Relaxed surfaces of ZnSiS3 (C2221)

Miller indices refer to the conventional cell with roughly a = 14.7 Å, b = 5.5 Å, c = 5.2 Å. A slab's termination, or an adsorbate's site, needn't be the most stable one. Unless it was free, the lattice is the bulk crystal's, which may come from another functional.

A (001) slab (24 S, 8 Si and 8 Zn atoms), relaxed in r2SCAN+rVV10:
40
Lattice="5.2962 0 0 0 14.0648 0 0 0 24.9284" pbc="T T F"
S 4.248 2.396 6.947
S 3.697 11.669 6.947
S 1.324 0 6.961
Si 5.286 1.113 8.209
Si 2.658 12.952 8.209
Zn 2.901 2.991 8.626
Zn 5.043 11.073 8.626
S 3.972 0 9.51
S 1.175 2.093 9.734
S 3.85 4.822 9.693
S 4.095 9.243 9.693
S 1.473 11.971 9.734
S 1.324 7.032 9.779
Zn 0.003 3.595 11.064
Si 2.644 5.926 11.063
Si 0.004 8.139 11.063
Zn 2.645 10.47 11.064
S 3.972 7.032 12.329
S 1.426 4.827 12.417
S 1.222 9.238 12.417
S 4.074 2.205 12.512
S 3.87 11.859 12.512
S 1.324 0 12.6
Si 5.292 1.106 13.866
Zn 2.651 3.438 13.864
Zn 5.293 10.627 13.864
Si 2.652 12.958 13.866
S 3.972 0 15.15
S 1.201 2.211 15.235
S 3.823 4.939 15.195
S 4.122 9.126 15.195
S 1.447 11.854 15.235
S 1.324 7.032 15.419
Zn 0.253 4.041 16.303
Zn 2.395 10.024 16.303
Si 2.638 5.92 16.719
Si 0.01 8.145 16.719
S 1.6 4.637 17.981
S 3.972 7.032 17.968
S 1.049 9.428 17.981
